Relaxed surfaces of MgCd7O8 (P3m1)

Miller indices refer to the conventional cell with roughly a = 7.2 Å, c = 5.8 Å. A slab's termination, or an adsorbate's site, needn't be the most stable one. Unless it was free, the lattice is the bulk crystal's, which may come from another functional.

A (10-10) slab (14 Cd, 2 Mg and 16 O atoms), relaxed in r2SCAN with the first 16 atoms held:
32
Lattice="5.5976 0 0 0 7.1829 0 0 0 24.7371" pbc="T T F"
O 0.599 0 10.111
Cd 2.819 0 10.222
O 0.641 3.591 10.274
Cd 2.853 3.591 10.274
Cd 0.056 1.769 11.327
O 3.437 1.775 11.323
Cd 0.056 5.414 11.327
O 3.437 5.407 11.323
Cd 2.819 1.841 13.411
Cd 2.819 5.342 13.411
O 0.599 1.937 13.466
O 0.599 5.246 13.466
Cd 0.056 0 14.39
O 3.437 0 14.398
Mg 0.009 3.591 14.421
O 3.641 3.591 14.421
O 0.594 1.648 7.34
O 0.594 5.535 7.34
Cd 2.666 1.745 7.421
Cd 2.666 5.438 7.421
Cd 0.081 3.591 8.09
O 3.46 3.591 8.129
Mg 0.008 0 8.185
O 3.646 0 8.164
O 0.636 3.591 16.297
O 0.675 0 16.521
Cd 2.839 3.591 16.513
Cd 2.879 0 16.581
Cd 5.469 1.829 17.264
Cd 5.469 5.354 17.264
O 3.409 1.819 17.581
O 3.409 5.363 17.581

A (11-20) slab (21 Cd, 3 Mg and 24 O atoms), relaxed in r2SCAN:
48
Lattice="5.5976 0 0 0 12.4411 0 0 0 25.2087" pbc="T T F"
O 3.443 3.113 7.072
Cd 5.496 3.405 7.415
Cd 2.727 5.051 7.462
O 0.663 5.35 7.463
Cd 2.867 1.943 8.805
O 0.661 2.058 8.936
O 3.42 12.32 8.939
O 3.674 6.224 9.019
Mg 0.043 6.29 9.053
O 0.648 8.125 9.135
Cd 2.732 8.135 9.239
Cd 5.484 0.092 9.258
O 3.441 3.031 10.72
O 0.625 5.235 10.69
Cd 0.072 3.114 10.816
Cd 2.849 5.128 10.782
Cd 0.088 9.377 10.771
O 3.476 9.376 10.808
Cd 2.839 11.467 10.825
O 0.635 11.509 10.989
Mg 0.025 0.025 12.604
O 3.662 0.017 12.604
O 0.622 1.932 12.604
Cd 2.861 2.05 12.604
Cd 0.094 6.218 12.604
O 3.455 6.173 12.604
O 0.676 8.313 12.604
Cd 2.877 8.291 12.604
O 0.635 11.509 14.22
Cd 0.072 3.114 14.393
Cd 2.849 5.128 14.427
Cd 0.088 9.377 14.438
O 3.476 9.376 14.401
Cd 2.839 11.467 14.384
O 3.441 3.031 14.489
O 0.625 5.235 14.519
Cd 5.484 0.092 15.95
Cd 2.732 8.135 15.969
O 0.648 8.125 16.073
O 3.674 6.224 16.189
Mg 0.043 6.29 16.155
O 0.661 2.058 16.273
O 3.42 12.32 16.27
Cd 2.867 1.943 16.403
Cd 2.727 5.051 17.747
O 0.663 5.35 17.746
Cd 5.496 3.405 17.794
O 3.443 3.113 18.136

A (10-10) slab (14 Cd, 2 Mg and 16 O atoms), relaxed in r2SCAN with the first 16 atoms held:
32
Lattice="5.5976 0 0 0 7.1829 0 0 0 24.9104" pbc="T T F"
O 0.599 1.655 10.544
Cd 2.819 1.75 10.489
Cd 2.819 5.433 10.489
O 0.599 5.528 10.544
Mg 0.009 0 11.5
O 3.641 0 11.5
Cd 0.056 3.591 11.468
O 3.437 3.591 11.476
O 0.599 0 13.411
Cd 2.819 0 13.521
O 0.641 3.591 13.573
Cd 2.853 3.591 13.573
Cd 0.056 1.769 14.626
O 3.437 1.775 14.622
Cd 0.056 5.414 14.626
O 3.437 5.407 14.622
O 0.568 0 7.232
O 0.59 3.591 7.43
Cd 2.64 0 7.461
Cd 2.674 3.591 7.582
Cd 0.047 1.748 8.366
O 3.436 1.764 8.36
Cd 0.047 5.434 8.366
O 3.436 5.419 8.36
Cd 2.871 1.824 16.796
O 0.64 1.904 16.779
O 0.64 5.279 16.779
Cd 2.871 5.359 16.796
Mg 5.514 3.591 17.369
Cd 5.504 0 17.482
O 3.671 3.591 17.657
O 3.427 0 17.766

A (21-30) slab (35 Cd, 5 Mg and 40 O atoms), relaxed in r2SCAN with the first 32 atoms held:
80
Lattice="5.5976 0 0 0 19.0041 0 0 0 27.6873" pbc="T T F"
Cd 2.819 0.034 11.892
O 0.641 9.502 11.853
Cd 2.853 9.502 11.853
O 0.599 0.107 11.976
O 3.437 7.443 12.249
Cd 0.056 16.978 12.215
O 3.437 16.976 12.222
Cd 0.056 7.435 12.251
O 0.599 12.949 12.874
Cd 2.819 3.342 13.038
Cd 2.819 12.913 12.979
O 0.599 3.234 13.059
Mg 0.009 1.357 13.42
O 3.641 1.357 13.42
Cd 0.056 10.88 13.444
O 3.437 10.875 13.438
Cd 2.819 6.821 14.243
O 0.641 16.289 14.204
Cd 2.853 16.289 14.204
O 0.599 6.894 14.327
Cd 0.056 4.761 14.566
O 3.437 4.759 14.574
Cd 0.056 14.222 14.602
O 3.437 14.23 14.6
O 0.599 0.732 15.226
Cd 2.819 0.696 15.33
O 0.599 10.021 15.41
Cd 2.819 10.129 15.389
Mg 0.009 8.145 15.771
O 3.641 8.145 15.771
Cd 0.056 17.667 15.795
O 3.437 17.662 15.789
O 3.395 3.281 7.391
O 0.621 5.574 7.402
Cd 2.68 5.256 7.47
Cd 5.443 3.651 7.669
O 0.6 8.596 8.558
Cd 2.679 8.591 8.654
O 3.636 6.693 8.779
Mg 0.001 6.781 8.802
Cd 2.82 2.463 9.32
O 0.616 2.612 9.412
O 0.595 12.326 9.727
O 3.366 0.462 9.849
O 3.452 10.204 9.827
Cd 0.079 10.254 9.795
Cd 2.67 12.187 9.771
Cd 5.435 0.736 10.077
O 0.598 6.063 10.603
Cd 2.82 5.984 10.739
O 0.59 15.453 10.797
Cd 2.671 15.524 10.87
O 3.402 3.902 10.981
O 3.638 13.613 11.038
Cd 0.029 3.996 11.063
Mg 0.005 13.613 11.057
O 0.653 4.045 16.58
Cd 2.861 4.008 16.641
Cd 2.823 13.533 16.582
Cd 5.45 2.062 16.715
O 0.6 13.656 16.67
Cd 0.044 11.545 16.916
O 3.376 1.952 16.987
O 3.419 11.489 17.029
O 0.625 7.552 17.556
Cd 2.689 16.762 17.57
O 0.607 16.791 17.663
Cd 2.832 7.476 17.756
Cd 5.464 5.564 17.856
O 3.399 5.44 18.135
O 3.644 14.928 18.122
Mg 0.011 15 18.079
Cd 5.46 8.931 19.029
O 0.643 10.909 18.976
Cd 2.845 10.823 19.117
O 3.402 8.778 19.364
O 0.635 14.398 19.825
Cd 2.695 14.095 19.885
Cd 5.467 12.497 20.237
O 3.417 12.268 20.632

A (0001) slab (28 Cd, 4 Mg and 32 O atoms), relaxed in r2SCAN with the first 24 atoms held:
64
Lattice="7.1829 0 0 0 12.4411 0 0 0 25.5753" pbc="T T F"
Cd 1.75 1.011 11.965
Cd 5.433 1.011 11.965
Cd 0 4.147 11.999
Cd 3.591 4.199 11.965
Cd 1.841 7.231 11.965
Cd 5.342 7.231 11.965
Cd 0 10.42 11.965
Cd 3.591 10.368 11.999
O 3.591 0.023 12.583
O 1.816 3.099 12.583
O 5.367 3.099 12.583
O 0 6.244 12.583
O 1.775 9.319 12.583
O 5.407 9.319 12.583
O 0 0 12.788
O 3.591 6.221 12.788
Mg 0 0 14.753
Cd 3.591 0.031 14.8
Cd 1.823 3.095 14.8
Cd 5.36 3.095 14.8
Mg 3.591 6.221 14.753
Cd 0 6.252 14.8
Cd 1.769 9.315 14.8
Cd 5.414 9.315 14.8
O 0 2.024 7.918
Mg 0 0.348 9.013
Cd 1.652 3 8.962
Cd 5.531 3 8.962
O 3.591 4.129 9.432
Mg 3.591 6.079 9.395
Cd 3.591 -0.001 9.55
Cd 1.695 9.345 9.491
Cd 5.488 9.345 9.491
O 0 10.659 9.489
Cd 0 6.309 9.562
O 1.986 7.186 9.595
O 5.197 7.186 9.595
O 3.591 10.279 9.666
O 1.725 0.858 9.774
O 5.458 0.858 9.774
O 0 4.251 9.791
O 0 4.127 15.072
O 1.957 7.203 15.127
O 5.226 7.203 15.127
O 3.591 4.304 15.21
O 3.591 10.389 15.172
O 0 10.547 15.231
O 1.65 0.913 15.321
O 5.533 0.913 15.321
O 0 6.331 17.32
Cd 0 4.236 17.408
Cd 0 10.083 17.442
Cd 1.992 1.106 17.505
Cd 5.191 1.106 17.505
Cd 3.591 4.213 17.533
Cd 1.901 7.224 17.472
Cd 5.282 7.224 17.472
Cd 3.591 10.435 17.487
O 1.761 3.127 17.699
O 5.422 3.127 17.699
O 1.845 9.334 17.742
O 5.338 9.334 17.742
O 3.591 6.21 18.164
O 3.591 12.422 18.212
